Relaxed structures from a DFT study of AlMe2Cl adsorbed on bare α-MoO3(010)

They can include metastable forms and reference structures, such as a clean host or a free molecule. Learned potentials proposed many of the starting structures, and made any amorphous part.

A slab (AlC2ClH6Mo18O54), relaxed in r2SCAN+rVV10 with the first 27 atoms held:
82
Lattice="11.0355 0 0 0 11.7096 0 0 0 27" pbc="T T F"
O 2.753 3.767 5
O 6.432 3.767 5
O 10.111 3.767 5
O 2.753 7.671 5
O 6.432 7.671 5
O 10.111 7.671 5
O 2.753 11.574 5
O 6.432 11.574 5
O 10.111 11.574 5
Mo 2.754 3.602 6.657
Mo 6.432 3.602 6.657
Mo 10.111 3.602 6.657
Mo 2.754 7.505 6.657
Mo 6.432 7.505 6.657
Mo 10.111 7.505 6.657
Mo 2.754 11.409 6.657
Mo 6.432 11.409 6.657
Mo 10.111 11.409 6.657
O 2.754 1.868 6.876
O 6.432 1.868 6.876
O 10.111 1.868 6.876
O 2.754 5.771 6.876
O 6.432 5.771 6.876
O 10.111 5.771 6.876
O 2.754 9.674 6.876
O 6.432 9.674 6.876
O 10.111 9.674 6.876
O 0.915 3.902 7.182
O 4.597 3.904 7.198
O 8.268 3.904 7.195
O 0.909 7.801 7.183
O 4.599 7.794 7.185
O 8.269 7.805 7.238
O 0.914 11.706 7.19
O 4.594 11.708 7.187
O 8.272 11.705 7.192
O 2.749 3.904 9.01
O 10.119 3.899 9.002
O 2.748 7.806 9.021
O 10.106 7.798 9.017
O 2.752 11.696 9.027
O 6.439 11.7 9.018
O 10.11 11.706 9.019
O 6.433 3.905 9.065
O 6.437 7.793 9.055
O 0.917 2.025 9.341
O 4.593 2.014 9.335
O 8.274 2.03 9.329
O 0.911 5.938 9.34
O 0.904 9.83 9.334
O 4.604 9.828 9.299
O 8.283 9.821 9.319
O 4.587 5.939 9.399
O 8.286 5.932 9.389
Mo 8.273 0.299 9.55
Mo 8.27 8.095 9.514
Mo 0.915 0.29 9.563
Mo 4.595 0.28 9.559
Mo 0.915 4.199 9.558
Mo 4.587 4.193 9.581
Mo 8.283 4.189 9.578
Mo 0.914 8.095 9.568
Mo 4.577 8.098 9.585
O 0.91 0.123 11.22
O 4.601 0.107 11.216
O 8.271 0.116 11.207
O 0.908 4.033 11.214
O 4.509 3.974 11.226
O 8.377 3.973 11.223
O 0.913 7.944 11.226
O 4.512 8.022 11.243
O 8.287 7.955 11.228
Cl 6.461 5.966 12.656
H 10.024 5.954 12.899
Al 7.959 7.472 13.048
H 6.344 9.458 13.205
C 9.7 6.744 13.58
H 10.474 7.514 13.613
H 7.971 9.954 13.711
C 7.235 9.148 13.758
H 9.613 6.304 14.578
H 6.944 9.015 14.803

A slab (AlC2ClH6Mo18O54), relaxed in r2SCAN+rVV10 with the first 27 atoms held:
82
Lattice="11.0355 0 0 0 11.7096 0 0 0 27" pbc="T T F"
O 2.753 3.767 5
O 6.432 3.767 5
O 10.111 3.767 5
O 2.753 7.671 5
O 6.432 7.671 5
O 10.111 7.671 5
O 2.753 11.574 5
O 6.432 11.574 5
O 10.111 11.574 5
Mo 2.754 3.602 6.657
Mo 6.432 3.602 6.657
Mo 10.111 3.602 6.657
Mo 2.754 7.505 6.657
Mo 6.432 7.505 6.657
Mo 10.111 7.505 6.657
Mo 2.754 11.409 6.657
Mo 6.432 11.409 6.657
Mo 10.111 11.409 6.657
O 2.754 1.868 6.876
O 6.432 1.868 6.876
O 10.111 1.868 6.876
O 2.754 5.771 6.876
O 6.432 5.771 6.876
O 10.111 5.771 6.876
O 2.754 9.674 6.876
O 6.432 9.674 6.876
O 10.111 9.674 6.876
O 0.914 3.903 7.187
O 4.593 3.902 7.187
O 8.272 3.901 7.19
O 0.915 7.813 7.232
O 4.588 7.803 7.19
O 8.277 7.8 7.184
O 0.917 11.7 7.199
O 4.589 11.7 7.193
O 8.272 11.706 7.187
O 2.752 3.899 9.027
O 6.435 3.897 9.028
O 10.109 3.901 9.025
O 2.748 7.799 9.035
O 6.435 7.806 9.008
O 10.115 7.795 9.017
O 6.435 11.702 9.025
O 10.111 11.701 9.005
O 2.748 11.703 9.074
O 0.918 2.045 9.319
O 4.59 2.027 9.321
O 8.275 2.025 9.346
O 0.915 5.925 9.323
O 4.592 5.923 9.321
O 8.273 5.931 9.338
O 8.279 9.827 9.336
O 0.919 9.812 9.388
O 4.593 9.832 9.395
Mo 0.909 8.084 9.518
Mo 0.904 0.314 9.569
Mo 4.598 0.294 9.589
Mo 8.272 0.287 9.562
Mo 0.914 4.19 9.565
Mo 4.593 4.189 9.563
Mo 8.272 4.192 9.566
Mo 4.602 8.089 9.574
Mo 8.265 8.091 9.563
O 8.286 0.115 11.218
O 0.801 0.187 11.223
O 4.668 0.194 11.245
O 0.907 4.043 11.224
O 4.593 4.039 11.222
O 8.275 4.037 11.224
O 0.896 7.864 11.224
O 4.669 7.865 11.219
O 8.262 7.93 11.22
Cl 2.689 9.867 12.662
H 3.003 6.334 13.019
Al 1.302 8.258 13.055
H 10.197 9.678 13.122
H 1.435 5.76 13.619
C 2.144 6.591 13.644
H 9.856 8.034 13.695
C 10.586 8.845 13.714
H 2.503 6.698 14.671
H 10.688 9.188 14.747

A slab (AlC2ClH6Mo18O54), relaxed in r2SCAN+rVV10 with the first 27 atoms held:
82
Lattice="11.0355 0 0 0 11.7096 0 0 0 27" pbc="T T F"
O 2.753 3.767 5
O 6.432 3.767 5
O 10.111 3.767 5
O 2.753 7.671 5
O 6.432 7.671 5
O 10.111 7.671 5
O 2.753 11.574 5
O 6.432 11.574 5
O 10.111 11.574 5
Mo 2.754 3.602 6.657
Mo 6.432 3.602 6.657
Mo 10.111 3.602 6.657
Mo 2.754 7.505 6.657
Mo 6.432 7.505 6.657
Mo 10.111 7.505 6.657
Mo 2.754 11.409 6.657
Mo 6.432 11.409 6.657
Mo 10.111 11.409 6.657
O 2.754 1.868 6.876
O 6.432 1.868 6.876
O 10.111 1.868 6.876
O 2.754 5.771 6.876
O 6.432 5.771 6.876
O 10.111 5.771 6.876
O 2.754 9.674 6.876
O 6.432 9.674 6.876
O 10.111 9.674 6.876
O 4.592 3.885 7.18
O 8.27 3.899 7.247
O 0.912 7.778 7.208
O 4.592 7.793 7.177
O 8.275 7.786 7.2
O 0.913 11.699 7.19
O 4.592 11.708 7.177
O 8.274 11.707 7.18
O 0.916 3.89 7.255
O 10.097 3.905 8.904
O 2.771 0.04 9.025
O 6.433 0.032 9.009
O 10.096 0.055 9.019
O 6.456 3.911 9.04
O 2.758 7.813 9.018
O 6.442 7.811 9.003
O 10.097 7.816 9.003
O 2.748 3.915 9.062
O 4.613 5.904 9.34
O 0.927 2.021 9.377
O 4.612 2.041 9.375
O 8.248 2.04 9.383
O 0.916 5.813 9.422
O 8.252 5.847 9.405
O 0.919 9.792 9.409
O 4.607 9.808 9.366
O 8.259 9.826 9.394
Mo 0.901 4.004 9.484
Mo 8.287 4.084 9.47
Mo 0.912 0.15 9.597
Mo 8.276 0.232 9.586
Mo 4.594 0.259 9.577
Mo 4.592 4.138 9.595
Mo 0.913 7.986 9.571
Mo 4.592 8.046 9.571
Mo 8.27 8.06 9.556
O 4.59 0.118 11.238
O 0.497 3.899 11.25
O 8.68 3.954 11.24
O 0.867 7.826 11.236
O 4.586 7.895 11.234
O 8.308 7.861 11.221
O 0.868 0.114 11.259
O 8.32 0.133 11.25
O 4.59 4.048 11.261
H 10.387 5.898 12.036
Al 10.101 3.846 12.24
C 10.197 5.982 13.123
H 9.652 6.927 13.153
H 9.431 5.282 13.519
H 1.094 6.785 13.59
Cl 10.094 2.583 13.875
H 0.996 5.049 13.87
C 0.443 5.988 13.943
H 0.216 6.154 14.995
